Relaxed structures from a DFT study of Hf(NEtMe)4 adsorbed on bare β-Mo2N(001)

They can include metastable forms and reference structures, such as a clean host or a free molecule. Learned potentials proposed many of the starting structures, and made any amorphous part.

A slab (C12H32HfMo64N36), relaxed in r2SCAN+rVV10 with the first 48 atoms held:
145
Lattice="12.0144 0 0 0 12.0144 0 0 0 30" pbc="T T F"
Mo 3.004 0 5
Mo 9.011 0 5
Mo 0 3.004 5
Mo 6.007 3.004 5
Mo 3.004 6.007 5
Mo 9.011 6.007 5
Mo 0 9.011 5
Mo 6.007 9.011 5
N 4.505 1.502 5.111
N 10.513 1.502 5.111
N 1.502 4.505 5.111
N 7.509 4.505 5.111
N 4.505 7.509 5.111
N 10.513 7.509 5.111
N 1.502 10.513 5.111
N 7.509 10.513 5.111
Mo 0 0 5.221
Mo 6.007 0 5.221
Mo 3.004 3.004 5.221
Mo 9.011 3.004 5.221
Mo 0 6.007 5.221
Mo 6.007 6.007 5.221
Mo 3.004 9.011 5.221
Mo 9.011 9.011 5.221
Mo 1.502 1.502 6.975
Mo 7.509 1.502 6.975
Mo 4.505 4.505 6.975
Mo 10.513 4.505 6.975
Mo 1.502 7.509 6.975
Mo 7.509 7.509 6.975
Mo 4.505 10.513 6.975
Mo 10.513 10.513 6.975
N 3.004 0 7.085
N 9.011 0 7.085
N 0 3.004 7.085
N 6.007 3.004 7.085
N 3.004 6.007 7.085
N 9.011 6.007 7.085
N 0 9.011 7.085
N 6.007 9.011 7.085
Mo 4.505 1.502 7.196
Mo 10.513 1.502 7.196
Mo 1.502 4.505 7.196
Mo 7.509 4.505 7.196
Mo 4.505 7.509 7.196
Mo 10.513 7.509 7.196
Mo 1.502 10.513 7.196
Mo 7.509 10.513 7.196
N 4.495 10.508 9.037
N 1.504 1.489 9.052
N 7.501 1.493 9.08
N 4.495 4.498 9.076
N 10.519 4.512 9.08
N 1.499 7.517 9.052
N 7.519 7.518 9.081
Mo 3.009 9.006 9.068
N 10.534 10.525 9.055
Mo 2.973 2.974 9.178
Mo 8.993 3.017 9.18
Mo 0.016 6.028 9.199
Mo 6.012 5.992 9.173
Mo 9.04 9.036 9.195
Mo 0.031 12.01 9.222
Mo 5.986 11.995 9.188
Mo 3.006 0.025 9.332
Mo 0.002 3.002 9.318
Mo 5.99 2.996 9.296
Mo 2.994 6.002 9.292
Mo 9.017 6.02 9.297
Mo 6.011 9.018 9.288
Mo 11.98 9.012 9.329
Mo 9.018 12.008 9.318
Mo 10.468 1.538 10.922
Mo 4.519 7.489 10.92
Mo 4.515 1.526 10.972
Mo 1.511 4.506 10.965
Mo 7.505 4.514 10.96
Mo 10.503 7.484 10.966
Mo 7.505 10.521 10.959
Mo 7.504 1.559 11.059
Mo 4.528 4.544 11.059
Mo 10.475 4.51 11.06
Mo 1.456 7.472 11.055
Mo 7.463 7.487 11.06
Mo 1.588 10.442 11.093
Mo 4.552 10.566 11.057
Mo 1.471 1.554 11.165
N 3.073 8.952 11.15
Mo 10.41 10.457 11.168
N 6.046 0.045 11.345
N 11.923 0.041 11.346
N 3.034 3.024 11.313
N 8.958 8.942 11.341
N 8.988 3.038 11.393
N 6.01 5.995 11.383
N 11.995 5.972 11.385
H 4.621 11.154 13.09
H 11.691 3.389 13.242
H 0.792 8.225 13.19
H 7.577 10.327 13.167
H 9.15 0.488 13.29
H 10.879 1.836 13.314
N 0.986 1.692 13.384
H 2.091 4.253 13.421
H 2.577 8.118 13.364
H 4.399 9.358 13.374
N 1.757 10.082 13.424
N 10.275 10.742 13.394
Hf 0.288 11.607 13.505
H 3.042 1.904 13.654
C 11.754 2.394 13.71
C 1.675 8.65 13.698
H 9.362 8.861 13.781
C 4.276 10.361 13.787
H 11.106 8.867 13.935
C 9.208 11.615 13.931
C 7.822 10.989 14.02
C 10.211 9.462 14.121
H 7.059 11.766 14.066
C 2.13 2.205 14.179
C 2.853 10.664 14.23
H 2.739 11.755 14.243
C 2.152 3.711 14.376
H 4.972 10.445 14.624
H 11.577 2.497 14.784
H 3.098 4.005 14.836
H 1.565 8.434 14.769
H 7.718 10.341 14.893
H 9.498 11.943 14.941
H 1.34 4.063 15.015
H 2.159 1.722 15.164
H 10.113 9.623 15.2
H 2.719 10.33 15.267
N 0.229 11.744 15.628
H 0.318 9.628 15.707
H 0.528 1.738 16.182
H 10.107 1.478 16.388
C 0.269 10.491 16.368
C 0.149 0.808 16.605
H 11.403 10.339 17.01
H 1.149 10.448 17.031
C 10.764 1.074 17.162
H 0.823 0.58 17.447
H 10.305 0.162 17.547
H 10.805 1.798 17.98

A slab (C12H32HfMo64N36), relaxed in r2SCAN+rVV10 with the first 48 atoms held:
145
Lattice="12.0144 0 0 0 12.0144 0 0 0 30" pbc="T T F"
Mo 3.004 0 5
Mo 9.011 0 5
Mo 0 3.004 5
Mo 6.007 3.004 5
Mo 3.004 6.007 5
Mo 9.011 6.007 5
Mo 0 9.011 5
Mo 6.007 9.011 5
N 4.505 1.502 5.111
N 10.513 1.502 5.111
N 1.502 4.505 5.111
N 7.509 4.505 5.111
N 4.505 7.509 5.111
N 10.513 7.509 5.111
N 1.502 10.513 5.111
N 7.509 10.513 5.111
Mo 0 0 5.221
Mo 6.007 0 5.221
Mo 3.004 3.004 5.221
Mo 9.011 3.004 5.221
Mo 0 6.007 5.221
Mo 6.007 6.007 5.221
Mo 3.004 9.011 5.221
Mo 9.011 9.011 5.221
Mo 1.502 1.502 6.975
Mo 7.509 1.502 6.975
Mo 4.505 4.505 6.975
Mo 10.513 4.505 6.975
Mo 1.502 7.509 6.975
Mo 7.509 7.509 6.975
Mo 4.505 10.513 6.975
Mo 10.513 10.513 6.975
N 3.004 0 7.085
N 9.011 0 7.085
N 0 3.004 7.085
N 6.007 3.004 7.085
N 3.004 6.007 7.085
N 9.011 6.007 7.085
N 0 9.011 7.085
N 6.007 9.011 7.085
Mo 4.505 1.502 7.196
Mo 10.513 1.502 7.196
Mo 1.502 4.505 7.196
Mo 7.509 4.505 7.196
Mo 4.505 7.509 7.196
Mo 10.513 7.509 7.196
Mo 1.502 10.513 7.196
Mo 7.509 10.513 7.196
N 7.508 1.496 9.041
N 7.515 7.524 9.043
N 1.494 1.497 9.076
N 4.514 4.507 9.08
N 10.502 4.502 9.074
N 1.501 7.515 9.082
N 4.516 10.519 9.059
N 10.504 10.505 9.058
Mo 6.042 0.016 9.159
Mo 2.995 3.009 9.182
Mo 8.984 2.977 9.167
Mo 0.003 5.999 9.18
Mo 6.021 6.02 9.18
Mo 3.018 9.023 9.189
Mo 9.033 9.04 9.179
Mo 11.978 11.988 9.163
Mo 3.009 -0.001 9.299
Mo 9.029 0.023 9.317
Mo 0.024 3.03 9.288
Mo 6.012 2.992 9.319
Mo 3.002 6.006 9.299
Mo 9.017 6.024 9.294
Mo 5.985 8.981 9.295
Mo 12.008 9.022 9.328
Mo 4.469 7.477 10.941
Mo 4.486 1.488 10.953
Mo 10.52 1.525 10.981
Mo 1.499 4.504 10.964
Mo 7.514 4.498 10.956
Mo 10.496 7.497 10.963
Mo 1.512 10.516 10.956
Mo 1.552 1.551 11.058
Mo 4.496 4.469 11.059
Mo 10.572 4.566 11.055
Mo 7.462 7.44 11.063
Mo 1.479 7.506 11.062
Mo 7.455 10.435 11.065
Mo 4.453 10.457 11.061
N 5.954 0.021 11.241
Mo 7.614 1.489 11.158
Mo 10.493 10.677 11.185
N 0.063 0.048 11.263
N 9.059 3.061 11.27
N 5.957 5.979 11.342
N 9.037 8.954 11.282
N 3.004 3.025 11.392
N 0.028 6.021 11.393
N 2.978 8.975 11.374
H 7.979 7.166 13.046
H 7.137 4.174 13.088
H 5.116 9.257 13.194
H 1.052 9.666 13.326
N 7.038 10.147 13.338
H 5.11 11.05 13.261
N 7.594 1.619 13.412
H 5.684 2.559 13.48
H 6.24 7.503 13.527
H 10.697 8.796 13.536
N 10.587 10.884 13.469
Hf 8.542 11.654 13.534
H 0.317 0.122 13.571
H 9.388 2.677 13.622
C 5.609 10.143 13.634
H 5.646 0.816 13.678
H 10.815 0.969 13.669
C 7.288 7.633 13.794
C 6.218 1.709 13.929
H 8.586 4.838 13.915
C 11.322 0.036 13.982
C 7.802 4.083 13.973
H 8.754 9.145 14.029
C 8.391 2.677 14.068
C 7.668 9.064 14.128
C 11.054 9.641 14.137
C 0.546 9.523 14.292
H 0.803 8.518 14.635
H 7.474 6.992 14.661
H 5.412 10.108 14.714
H 7.144 4.323 14.811
H 6.205 1.837 15.018
H 0.954 10.242 15.003
H 11.387 0.037 15.071
H 8.5 2.414 15.13
H 10.594 9.543 15.13
H 7.437 9.25 15.184
H 6.391 11.75 15.544
N 8.502 11.647 15.644
H 10.413 11.093 16.322
C 7.195 11.727 16.276
H 10.35 1.553 16.544
C 9.508 11.573 16.694
H 7.074 0.608 16.905
H 7.015 10.857 16.93
C 9.886 0.912 17.297
H 9.142 10.917 17.499
H 9.009 1.433 17.686
H 10.592 0.788 18.121

A slab (C12H32HfMo64N36), relaxed in r2SCAN+rVV10 with the first 48 atoms held:
145
Lattice="12.0144 0 0 0 12.0144 0 0 0 30" pbc="T T F"
Mo 3.004 0 5
Mo 9.011 0 5
Mo 0 3.004 5
Mo 6.007 3.004 5
Mo 3.004 6.007 5
Mo 9.011 6.007 5
Mo 0 9.011 5
Mo 6.007 9.011 5
N 4.505 1.502 5.111
N 10.513 1.502 5.111
N 1.502 4.505 5.111
N 7.509 4.505 5.111
N 4.505 7.509 5.111
N 10.513 7.509 5.111
N 1.502 10.513 5.111
N 7.509 10.513 5.111
Mo 0 0 5.221
Mo 6.007 0 5.221
Mo 3.004 3.004 5.221
Mo 9.011 3.004 5.221
Mo 0 6.007 5.221
Mo 6.007 6.007 5.221
Mo 3.004 9.011 5.221
Mo 9.011 9.011 5.221
Mo 1.502 1.502 6.975
Mo 7.509 1.502 6.975
Mo 4.505 4.505 6.975
Mo 10.513 4.505 6.975
Mo 1.502 7.509 6.975
Mo 7.509 7.509 6.975
Mo 4.505 10.513 6.975
Mo 10.513 10.513 6.975
N 3.004 0 7.085
N 9.011 0 7.085
N 0 3.004 7.085
N 6.007 3.004 7.085
N 3.004 6.007 7.085
N 9.011 6.007 7.085
N 0 9.011 7.085
N 6.007 9.011 7.085
Mo 4.505 1.502 7.196
Mo 10.513 1.502 7.196
Mo 1.502 4.505 7.196
Mo 7.509 4.505 7.196
Mo 4.505 7.509 7.196
Mo 10.513 7.509 7.196
Mo 1.502 10.513 7.196
Mo 7.509 10.513 7.196
N 4.5 4.503 9.044
N 1.508 1.509 9.051
N 7.511 1.511 9.086
Mo 3.023 3.027 9.131
N 10.517 4.51 9.05
Mo 0.022 6.027 9.125
N 1.498 7.504 9.05
N 7.505 7.501 9.077
N 4.497 10.507 9.076
N 10.523 10.516 9.085
Mo 0.013 0.014 9.197
Mo 9.022 3.019 9.199
Mo 5.979 5.976 9.182
Mo 2.974 8.98 9.183
Mo 9.003 9.018 9.181
Mo 6.013 12.007 9.181
Mo 3.007 0.011 9.3
Mo 9.013 0.003 9.303
Mo 6.004 3.017 9.324
Mo 11.976 2.966 9.282
Mo 3.035 6.035 9.308
Mo 9.02 6.009 9.3
Mo 0.014 9.007 9.325
Mo 6.029 9.032 9.288
Mo 4.493 1.481 10.948
Mo 10.495 7.499 10.948
Mo 10.476 1.467 10.956
Mo 1.44 4.452 11.035
Mo 7.506 4.514 10.98
Mo 4.518 7.515 10.999
Mo 1.506 10.507 10.982
Mo 7.508 10.514 10.964
Mo 1.438 1.473 11.056
Mo 7.479 1.494 11.068
Mo 10.483 4.444 11.057
Mo 7.556 7.569 11.057
Mo 10.5 10.48 11.065
Mo 4.571 10.557 11.056
N 3.029 2.954 11.214
Mo 4.498 4.621 11.162
N 11.969 6.045 11.208
Mo 1.636 7.494 11.165
N 6.063 6.06 11.287
N 3.064 9.067 11.283
N 6.033 0.006 11.396
N 8.989 2.967 11.372
N 9.012 9.035 11.394
N 11.971 11.992 11.364
H 0.944 9.976 13.002
H 0.551 1.985 13.062
H 7.064 4.152 13.116
H 11.205 5.16 13.141
H 11.013 3.387 13.186
N 0.988 4.042 13.294
H 2.286 2.349 13.397
N 4.55 4.603 13.395
H 4.002 2.552 13.469
Hf 2.547 5.546 13.535
N 1.677 7.569 13.451
H 2.462 10.844 13.492
C 1.266 2.64 13.623
C 11.572 4.243 13.622
H 3.413 8.726 13.641
H 7.709 5.738 13.671
H 5.499 6.451 13.678
H 11.79 6.68 13.726
H 11.76 8.423 13.754
C 1.731 10.083 13.782
C 7.019 4.927 13.91
H 5.64 2.867 13.964
C 4.622 3.266 14.009
C 2.393 8.724 14.034
C 5.577 5.429 14.067
C 0.336 7.548 14.058
H 1.181 10.464 14.646
H 1.079 2.401 14.676
H 7.388 4.415 14.801
H 4.306 3.292 15.062
C 11.213 4.338 15.101
H 5.346 5.458 15.137
H 2.452 8.586 15.118
H 10.143 4.538 15.187
H 0.396 7.527 15.153
H 11.421 3.414 15.64
H 11.759 5.149 15.583
N 2.604 5.439 15.626
H 3.781 7.173 15.615
H 1.867 3.507 16.005
C 3.356 6.464 16.336
C 2.239 4.377 16.54
H 4.226 6.006 16.84
H 1.656 7.668 16.971
H 3.107 4.05 17.136
H 1.457 4.673 17.255
C 2.566 7.237 17.392
H 3.172 8.047 17.803
H 2.276 6.589 18.221

A slab (C12H32HfMo64N36), relaxed in r2SCAN+rVV10 with the first 48 atoms held:
145
Lattice="12.0144 0 0 0 12.0144 0 0 0 30" pbc="T T F"
Mo 3.004 0 5
Mo 9.011 0 5
Mo 0 3.004 5
Mo 6.007 3.004 5
Mo 3.004 6.007 5
Mo 9.011 6.007 5
Mo 0 9.011 5
Mo 6.007 9.011 5
N 4.505 1.502 5.111
N 10.513 1.502 5.111
N 1.502 4.505 5.111
N 7.509 4.505 5.111
N 4.505 7.509 5.111
N 10.513 7.509 5.111
N 1.502 10.513 5.111
N 7.509 10.513 5.111
Mo 0 0 5.221
Mo 6.007 0 5.221
Mo 3.004 3.004 5.221
Mo 9.011 3.004 5.221
Mo 0 6.007 5.221
Mo 6.007 6.007 5.221
Mo 3.004 9.011 5.221
Mo 9.011 9.011 5.221
Mo 1.502 1.502 6.975
Mo 7.509 1.502 6.975
Mo 4.505 4.505 6.975
Mo 10.513 4.505 6.975
Mo 1.502 7.509 6.975
Mo 7.509 7.509 6.975
Mo 4.505 10.513 6.975
Mo 10.513 10.513 6.975
N 3.004 0 7.085
N 9.011 0 7.085
N 0 3.004 7.085
N 6.007 3.004 7.085
N 3.004 6.007 7.085
N 9.011 6.007 7.085
N 0 9.011 7.085
N 6.007 9.011 7.085
Mo 4.505 1.502 7.196
Mo 10.513 1.502 7.196
Mo 1.502 4.505 7.196
Mo 7.509 4.505 7.196
Mo 4.505 7.509 7.196
Mo 10.513 7.509 7.196
Mo 1.502 10.513 7.196
Mo 7.509 10.513 7.196
N 4.508 4.5 9.037
N 4.505 10.524 9.049
N 1.508 1.5 9.052
N 7.489 1.489 9.065
Mo 2.993 3.013 9.066
N 10.504 4.494 9.084
N 1.512 7.516 9.076
N 7.504 7.502 9.077
N 10.518 10.519 9.078
Mo 0.011 0.01 9.184
Mo 5.978 0.003 9.224
Mo 8.983 2.972 9.206
Mo 0 6.019 9.178
Mo 5.991 5.99 9.194
Mo 3.035 9.036 9.177
Mo 9.031 8.995 9.18
Mo 9.007 0.009 9.323
Mo -0.001 3.005 9.288
Mo 6.044 3.007 9.333
Mo 3.014 6.007 9.293
Mo 9.007 5.992 9.296
Mo 0.022 9.02 9.298
Mo 6.009 9.014 9.316
Mo 3.005 11.987 9.323
Mo 1.483 4.514 10.934
Mo 7.556 10.474 10.919
Mo 1.456 1.46 11.036
Mo 10.523 1.495 10.966
Mo 7.534 4.534 10.966
Mo 4.501 7.519 10.967
Mo 10.518 7.501 10.962
Mo 1.496 10.49 10.966
Mo 4.426 1.588 11.086
Mo 4.544 4.542 11.051
Mo 10.556 4.531 11.065
Mo 1.483 7.466 11.06
Mo 7.554 7.506 11.057
Mo 10.538 10.473 11.058
Mo 7.603 1.563 11.181
N 2.934 3.057 11.15
Mo 4.547 10.464 11.163
N 2.973 8.991 11.312
N 6.102 11.972 11.349
N 9.068 3.068 11.36
N 6.032 6.041 11.367
N 12.011 6.02 11.386
N 9.047 8.986 11.387
N 12.005 11.986 11.367
H 5.598 3.694 12.998
H 3.831 4.157 13.118
H 10.393 1.658 13.19
H 6.466 8.726 13.223
H 8.846 11.484 13.204
H 4.149 7.656 13.307
H 7.161 10.335 13.295
H 2.392 0.013 13.422
N 7.716 1.222 13.419
N 4.273 2.09 13.404
N 5.033 10.315 13.376
Hf 5.647 0.436 13.508
H 2.222 2.563 13.459
C 4.649 3.499 13.514
C 6.332 9.713 13.691
H 3.006 9.913 13.662
C 8.787 0.316 13.897
H 8.667 3.055 13.932
H 10.943 0.167 13.981
C 10.175 0.94 14.003
C 2.949 2 14.069
H 6.929 3.069 14.122
C 7.811 2.446 14.236
C 3.948 9.67 14.153
C 2.434 0.605 14.345
C 4.058 8.16 14.283
H 4.747 3.84 14.554
H 1.421 0.665 14.748
H 3.146 7.767 14.737
H 6.525 9.624 14.766
H 10.297 1.529 14.915
H 4.908 7.845 14.891
H 8.509 11.945 14.889
H 3.018 2.542 15.022
H 3.064 0.088 15.07
H 3.893 10.095 15.162
H 7.912 2.196 15.3
N 5.623 0.335 15.626
H 5.404 2.442 15.7
H 5.495 10.318 16.162
C 5.428 1.578 16.36
H 7.858 10.795 16.552
C 5.741 11.28 16.609
H 4.479 1.563 16.921
H 6.224 1.77 17.093
C 7.116 11.154 17.268
H 4.986 11.434 17.398
H 7.466 0.097 17.66
H 7.082 10.446 18.1

The free adsorbate (C12H32HfN4), relaxed in r2SCAN+rVV10:
49
C12H32HfN4
Hf 0.027 -0.283 0.005
C -3.851 -1.764 -0.307
C -2.706 -1.279 -1.192
N -1.385 -1.583 -0.673
C -1.051 -2.995 -0.726
H -3.848 -2.85 -0.202
H -3.771 -1.327 0.691
H -4.815 -1.477 -0.732
H -2.785 -0.194 -1.314
H -2.82 -1.713 -2.199
H -0.01 -3.15 -0.42
H -1.674 -3.609 -0.064
H -1.156 -3.397 -1.746
C -0.534 2.782 -2.779
C 0.222 2.493 -1.484
N -0.477 1.607 -0.572
C -1.657 2.201 0.027
H -1.478 3.294 -2.589
H -0.754 1.85 -3.305
H 0.06 3.419 -3.438
H 1.188 2.039 -1.729
H 0.447 3.448 -0.979
H -2.457 2.397 -0.7
H -1.425 3.153 0.528
H -2.077 1.53 0.786
C 0.297 1.651 3.472
C 0.99 0.577 2.638
N 0.095 -0.398 2.032
C -0.577 -1.255 2.983
H -0.225 1.217 4.326
H -0.431 2.191 2.864
H 1.024 2.368 3.858
H 1.558 1.074 1.836
H 1.743 0.061 3.258
H -1.136 -2.028 2.453
H -1.291 -0.715 3.619
H 0.142 -1.754 3.65
C 4.186 0.065 -0.369
C 3.123 -0.995 -0.088
N 1.856 -0.752 -0.75
C 1.901 -0.931 -2.19
H 4.442 0.107 -1.429
H 5.103 -0.152 0.183
H 3.827 1.052 -0.068
H 2.941 -1.041 0.99
H 3.515 -1.983 -0.381
H 2.27 -1.931 -2.464
H 2.535 -0.192 -2.698
H 0.895 -0.831 -2.617

A slab (C12H32HfMo64N36), relaxed in rev-vdW-DF2 with the first 48 atoms held:
145
Lattice="12.0456 0 0 0 12.0456 0 0 0 30.078" pbc="T T F"
Mo 3.012 0 5.013
Mo 9.034 0 5.013
Mo 0 3.012 5.013
Mo 6.023 3.012 5.013
Mo 3.012 6.023 5.013
Mo 9.034 6.023 5.013
Mo 0 9.034 5.013
Mo 6.023 9.034 5.013
N 4.517 1.506 5.124
N 10.54 1.506 5.124
N 1.506 4.517 5.124
N 7.529 4.517 5.124
N 4.517 7.529 5.124
N 10.54 7.529 5.124
N 1.506 10.54 5.124
N 7.529 10.54 5.124
Mo 0 0 5.235
Mo 6.023 0 5.235
Mo 3.012 3.012 5.235
Mo 9.034 3.012 5.235
Mo 0 6.023 5.235
Mo 6.023 6.023 5.235
Mo 3.012 9.034 5.235
Mo 9.034 9.034 5.235
Mo 1.506 1.506 6.993
Mo 7.529 1.506 6.993
Mo 4.517 4.517 6.993
Mo 10.54 4.517 6.993
Mo 1.506 7.529 6.993
Mo 7.529 7.529 6.993
Mo 4.517 10.54 6.993
Mo 10.54 10.54 6.993
N 3.012 0 7.103
N 9.034 0 7.103
N 0 3.012 7.103
N 6.023 3.012 7.103
N 3.012 6.023 7.103
N 9.034 6.023 7.103
N 0 9.034 7.103
N 6.023 9.034 7.103
Mo 4.517 1.506 7.215
Mo 10.54 1.506 7.215
Mo 1.506 4.517 7.215
Mo 7.529 4.517 7.215
Mo 4.517 7.529 7.215
Mo 10.54 7.529 7.215
Mo 1.506 10.54 7.215
Mo 7.529 10.54 7.215
N 1.511 1.513 9.078
N 7.528 1.514 9.11
N 4.512 4.517 9.072
N 10.545 4.521 9.077
N 1.506 7.524 9.076
N 7.526 7.524 9.098
N 4.511 10.537 9.099
N 10.548 10.541 9.107
Mo 0.008 0.008 9.215
Mo 3.031 3.039 9.181
Mo 9.04 3.021 9.215
Mo 0.025 6.043 9.172
Mo 5.998 5.999 9.198
Mo 2.987 9.01 9.201
Mo 9.027 9.04 9.201
Mo 6.028 12.04 9.202
Mo 3.015 0.011 9.318
Mo 9.036 0.003 9.321
Mo 6.014 3.024 9.342
Mo 12.016 2.982 9.301
Mo 3.036 6.045 9.331
Mo 9.041 6.024 9.316
Mo 0.012 9.027 9.341
Mo 6.039 9.051 9.308
Mo 4.509 1.482 10.993
Mo 10.504 1.474 10.99
Mo 7.528 4.524 11.007
Mo 4.526 7.536 11.029
Mo 10.518 7.523 10.99
Mo 1.508 10.534 11.014
Mo 7.528 10.541 11.005
Mo 1.456 1.481 11.085
Mo 7.502 1.499 11.1
Mo 1.44 4.459 11.08
Mo 10.509 4.468 11.086
Mo 7.57 7.579 11.087
Mo 10.527 10.511 11.095
Mo 4.575 10.58 11.088
Mo 4.505 4.618 11.202
Mo 1.612 7.508 11.199
N 3.038 2.962 11.273
N 6.07 6.066 11.303
N 11.998 6.055 11.261
N 3.061 9.079 11.303
N 6.046 0.002 11.411
N 9.011 2.984 11.387
N 9.032 9.055 11.409
N 12.011 12.028 11.376
H 0.976 10.032 13.041
H 0.512 1.973 13.076
H 11.015 3.395 13.196
H 7.161 4.362 13.207
H 11.23 5.182 13.198
N 0.973 4.029 13.338
H 2.266 2.316 13.42
N 4.553 4.668 13.447
N 1.657 7.585 13.494
Hf 2.522 5.552 13.591
H 5.487 6.548 13.629
H 2.507 10.872 13.593
C 1.239 2.616 13.65
H 3.955 2.631 13.652
C 11.584 4.241 13.663
H 3.423 8.72 13.66
H 11.767 6.735 13.755
H 11.784 8.489 13.808
C 1.756 10.107 13.846
H 5.665 2.906 13.923
H 7.71 5.888 13.987
C 4.665 3.342 14.09
C 7 5.054 14.068
C 5.549 5.553 14.104
C 0.309 7.589 14.103
C 2.402 8.732 14.074
H 1.048 2.361 14.707
H 1.185 10.469 14.715
H 7.261 4.454 14.954
C 11.203 4.301 15.143
H 4.484 3.408 15.18
H 10.121 4.494 15.217
H 5.267 5.667 15.165
H 0.367 7.551 15.207
H 2.478 8.586 15.164
H 11.408 3.359 15.669
H 11.738 5.112 15.657
N 2.575 5.429 15.694
H 3.701 7.209 15.794
H 1.935 3.431 15.978
C 3.261 6.459 16.474
C 2.244 4.306 16.559
H 4.127 6.003 17.007
H 1.52 7.65 17.05
H 3.121 4.003 17.17
H 1.423 4.53 17.269
C 2.397 7.177 17.516
H 2.983 7.96 18.021
H 2.035 6.483 18.287

A slab (C12H32HfMo64N36), relaxed in vdW-DF2 with the first 48 atoms held:
145
Lattice="12.3616 0 0 0 12.3616 0 0 0 30.867" pbc="T T F"
Mo 3.091 0 5.144
Mo 9.271 0 5.144
Mo 0 3.091 5.144
Mo 6.181 3.091 5.144
Mo 3.091 6.181 5.144
Mo 9.271 6.181 5.144
Mo 0 9.271 5.144
Mo 6.181 9.271 5.144
N 4.635 1.545 5.259
N 10.817 1.545 5.259
N 1.545 4.635 5.259
N 7.726 4.635 5.259
N 4.635 7.726 5.259
N 10.817 7.726 5.259
N 1.545 10.817 5.259
N 7.726 10.817 5.259
Mo 0 0 5.372
Mo 6.181 0 5.372
Mo 3.091 3.091 5.372
Mo 9.271 3.091 5.372
Mo 0 6.181 5.372
Mo 6.181 6.181 5.372
Mo 3.091 9.271 5.372
Mo 9.271 9.271 5.372
Mo 1.545 1.545 7.177
Mo 7.726 1.545 7.177
Mo 4.635 4.635 7.177
Mo 10.817 4.635 7.177
Mo 1.545 7.726 7.177
Mo 7.726 7.726 7.177
Mo 4.635 10.817 7.177
Mo 10.817 10.817 7.177
N 3.091 0 7.29
N 9.271 0 7.29
N 0 3.091 7.29
N 6.181 3.091 7.29
N 3.091 6.181 7.29
N 9.271 6.181 7.29
N 0 9.271 7.29
N 6.181 9.271 7.29
Mo 4.635 1.545 7.404
Mo 10.817 1.545 7.404
Mo 1.545 4.635 7.404
Mo 7.726 4.635 7.404
Mo 4.635 7.726 7.404
Mo 10.817 7.726 7.404
Mo 1.545 10.817 7.404
Mo 7.726 10.817 7.404
N 1.556 1.563 9.33
N 4.625 4.633 9.331
N 10.832 4.645 9.331
N 1.544 7.716 9.338
N 7.724 1.557 9.366
Mo 0.045 6.202 9.445
N 7.717 7.716 9.352
Mo 9.267 9.278 9.45
N 4.625 10.807 9.353
N 10.828 10.816 9.364
Mo 0.006 0.01 9.459
Mo 3.111 3.138 9.454
Mo 9.279 3.098 9.46
Mo 6.142 6.146 9.456
Mo 3.057 9.231 9.46
Mo 6.187 12.357 9.452
Mo 3.1 0.013 9.596
Mo 9.269 -0.001 9.61
Mo 6.171 3.107 9.642
Mo 12.326 3.054 9.584
Mo 3.115 6.201 9.637
Mo 9.283 6.19 9.595
Mo 0.012 9.26 9.64
Mo 6.218 9.309 9.59
Mo 4.608 1.527 11.301
Mo 10.78 1.513 11.288
Mo 7.733 4.646 11.297
Mo 10.8 7.702 11.299
Mo 4.666 7.757 11.322
Mo 1.556 10.818 11.293
Mo 7.725 10.817 11.311
Mo 1.473 1.48 11.376
Mo 7.694 1.548 11.411
Mo 1.481 4.574 11.419
Mo 10.754 4.565 11.376
Mo 7.794 7.797 11.393
Mo 10.814 10.782 11.408
Mo 4.705 10.886 11.395
Mo 4.635 4.785 11.535
Mo 1.694 7.709 11.534
N 3.108 3.022 11.592
N 6.258 6.247 11.611
N 12.299 6.204 11.581
N 3.155 9.343 11.615
N 6.214 0.014 11.723
N 9.242 3.052 11.709
N 9.282 9.303 11.722
N 12.317 12.33 11.7
H 0.633 2.075 13.575
H 1.487 10.523 13.625
H 7.502 4.927 13.728
H 11.636 5.338 13.74
H 11.355 3.595 13.772
N 1.034 4.153 13.855
N 4.682 4.862 13.876
N 1.769 7.757 13.945
H 2.33 2.447 13.984
H 5.615 6.761 14.017
H 3.565 8.877 14.013
H 4.114 2.815 14.118
Hf 2.592 5.677 14.081
C 1.3 2.721 14.178
C 11.953 4.41 14.213
H 12.139 7.024 14.204
H 5.831 3.091 14.278
H 12.256 8.765 14.262
C 4.849 3.513 14.51
C 2.613 8.857 14.545
C 5.648 5.808 14.551
C 0.4 7.84 14.556
C 2 10.273 14.565
C 7.116 5.343 14.667
H 2.789 11.011 14.722
H 7.746 6.199 14.922
H 1.073 2.48 15.221
H 7.246 4.579 15.436
H 1.256 10.388 15.356
H 4.741 3.569 15.601
H 5.3 5.983 15.574
H 2.822 8.613 15.589
C 11.605 4.497 15.716
H 0.446 7.798 15.652
H 10.535 4.705 15.808
H 11.807 3.564 16.244
H 12.157 5.3 16.206
N 2.71 5.565 16.224
H 2.186 3.507 16.407
H 3.815 7.354 16.501
C 2.429 4.36 17.032
C 3.331 6.584 17.105
H 3.308 4.081 17.634
H 1.561 7.788 17.567
H 1.592 4.502 17.73
H 4.142 6.113 17.687
C 2.362 7.268 18.097
H 2.902 8 18.706
H 1.904 6.545 18.774
